Relaxed structures: Pnma SrY2O4(001) on Fm-3m CaO(100)

1 cell of SrY2O4(001) on 3 of CaO(100), with [010] along [011]; the film is strained by +1.4% and −0.4% in the plane and −0.2% along its normal. The learned potential PET-MAD placed the film on the substrate, for up to three pairs of terminations. DFT then relaxed up to 6 Å on each side of the interface, with the rest of the substrate held and the rest of the film rigid, and the same atoms of each slab alone.

The interface (24 Ca, 56 O, 8 Sr and 16 Y atoms), relaxed in r2SCAN+rVV10:
104
Lattice="3.3892 0 0 0 10.1675 0 0 0 56" pbc="T T F"
Ca 1.695 1.692 7.455
O 3.389 3.386 7.486
Ca 1.695 5.081 7.455
O 3.389 6.775 7.486
Ca 1.695 8.47 7.455
O 3.389 10.165 7.486
O 1.694 1.694 9.831
Ca 0.001 3.388 9.821
O 1.694 5.084 9.831
Ca 0.001 6.777 9.821
O 1.694 8.473 9.831
Ca 0.001 10.166 9.821
O 0 0 12.213
Ca 1.695 1.695 12.213
O 0 3.389 12.213
Ca 1.695 5.084 12.213
O 0 6.778 12.213
Ca 1.695 8.473 12.213
Ca 0 0 14.609
O 1.695 1.695 14.609
Ca 0 3.389 14.609
O 1.695 5.084 14.609
Ca 0 6.778 14.609
O 1.695 8.473 14.609
O 0 0 17.006
Ca 1.695 1.695 17.006
O 0 3.389 17.006
Ca 1.695 5.084 17.006
O 0 6.778 17.006
Ca 1.695 8.473 17.006
Ca 0 0 19.402
O 1.695 1.695 19.402
Ca 0 3.389 19.402
O 1.695 5.084 19.402
Ca 0 6.778 19.402
O 1.695 8.473 19.402
Ca 1.679 1.688 21.736
O 3.375 3.429 21.784
Ca 1.698 5.081 21.832
Ca 1.71 8.491 21.795
O 0.002 10.101 21.762
O 0.016 6.811 21.853
O 1.626 1.615 23.915
Ca 3.388 0.076 24.202
Ca 3.334 3.283 24.191
Ca 0.075 6.818 24.205
O 1.725 5.178 24.26
O 1.777 8.451 24.46
O 2.165 2.932 26.224
O 0.205 10.092 26.598
Sr 1.957 5.199 26.81
Y 1.892 8.698 26.869
O 0.216 7.086 27.059
Y 0.436 2.03 27.276
O 0.351 4.194 28.373
O 2.068 1.553 28.841
O 1.965 8.54 29.179
Y 0.276 7.075 29.691
Y 2.044 3.611 29.842
Sr 0.347 0.228 30.156
O 1.993 5.782 30.5
O 0.345 3 31.066
O 0.318 7.975 31.769
O 2.014 0.619 32.259
Sr 0.318 5.336 32.557
Y 0.319 1.987 32.992
Y 2.012 8.642 33.017
O 2.013 3.541 33.403
O 2.012 6.57 34.088
O 0.32 9.134 34.563
O 0.319 2 35.248
Y 0.319 7.064 35.634
Y 2.013 3.554 35.659
Sr 2.014 0.201 36.094
O 0.318 4.921 36.397
O 2.012 7.734 36.88
O 2.012 2.647 37.702
O 0.317 10.004 38.186
Sr 2.012 5.287 38.49
Y 0.318 1.98 38.949
Y 2.012 8.636 38.924
O 0.318 7.083 39.335
O 0.319 4.053 40.021
O 2.011 1.488 40.495
O 2.011 8.623 41.182
Y 2.012 3.559 41.566
Y 0.318 7.07 41.592
Sr 0.317 0.254 42.027
O 2.013 5.702 42.328
O 0.318 2.89 42.814
O 0.318 7.975 43.635
O 2.013 0.666 44.087
Sr 0.318 5.428 44.502
Y 0.318 1.978 44.852
Y 2.013 8.646 44.858
O 2.012 3.529 45.266
O 2.012 6.661 45.909
O 0.318 9.313 46.31
O 0.317 2.062 47.307
Y 2.014 3.737 47.415
Y 0.319 7.181 47.611
Sr 2.013 0.169 47.788
O 0.319 4.969 47.904
O 2.014 8.129 48.545

The strained slab of Pnma SrY2O4(001) alone (32 O, 8 Sr and 16 Y atoms), relaxed in r2SCAN+rVV10:
56
Lattice="3.3892 0 0 0 10.1675 0 0 0 35.84" pbc="T T F"
O 2.015 3.031 6.681
O 0.321 10.055 7.303
Sr 2.015 5.237 7.44
Y 0.321 2.095 7.63
Y 2.015 8.82 7.782
O 0.32 7.15 7.894
O 0.32 4.207 8.899
O 2.015 1.583 9.322
O 2.014 8.629 9.93
Y 2.014 3.569 10.373
Y 0.32 7.078 10.35
Sr 0.321 0.333 10.732
O 2.014 5.762 11.085
O 0.32 2.963 11.623
O 0.318 7.975 12.382
O 2.014 0.619 12.871
Sr 0.318 5.336 13.169
Y 0.319 1.987 13.604
Y 2.012 8.642 13.629
O 2.013 3.541 14.015
O 2.012 6.57 14.7
O 0.32 9.134 15.175
O 0.319 2 15.86
Y 0.319 7.064 16.247
Y 2.013 3.554 16.272
Sr 2.014 0.201 16.706
O 0.318 4.921 17.009
O 2.012 7.734 17.493
O 2.012 2.647 18.314
O 0.317 10.004 18.798
Sr 2.012 5.287 19.102
Y 2.012 8.636 19.537
Y 0.318 1.98 19.561
O 0.318 7.083 19.947
O 0.319 4.053 20.634
O 2.011 1.488 21.107
O 2.011 8.623 21.794
Y 2.012 3.559 22.178
Y 0.318 7.07 22.204
Sr 0.317 0.254 22.639
O 2.013 5.702 22.941
O 0.318 2.89 23.426
O 0.318 7.975 24.247
O 2.013 0.666 24.699
Sr 0.318 5.428 25.114
Y 0.318 1.978 25.464
Y 2.013 8.646 25.471
O 2.012 3.529 25.878
O 2.012 6.661 26.522
O 0.318 9.313 26.923
O 0.317 2.062 27.92
Y 2.014 3.737 28.027
Y 0.319 7.181 28.223
Sr 2.013 0.169 28.4
O 0.319 4.969 28.516
O 2.014 8.129 29.157
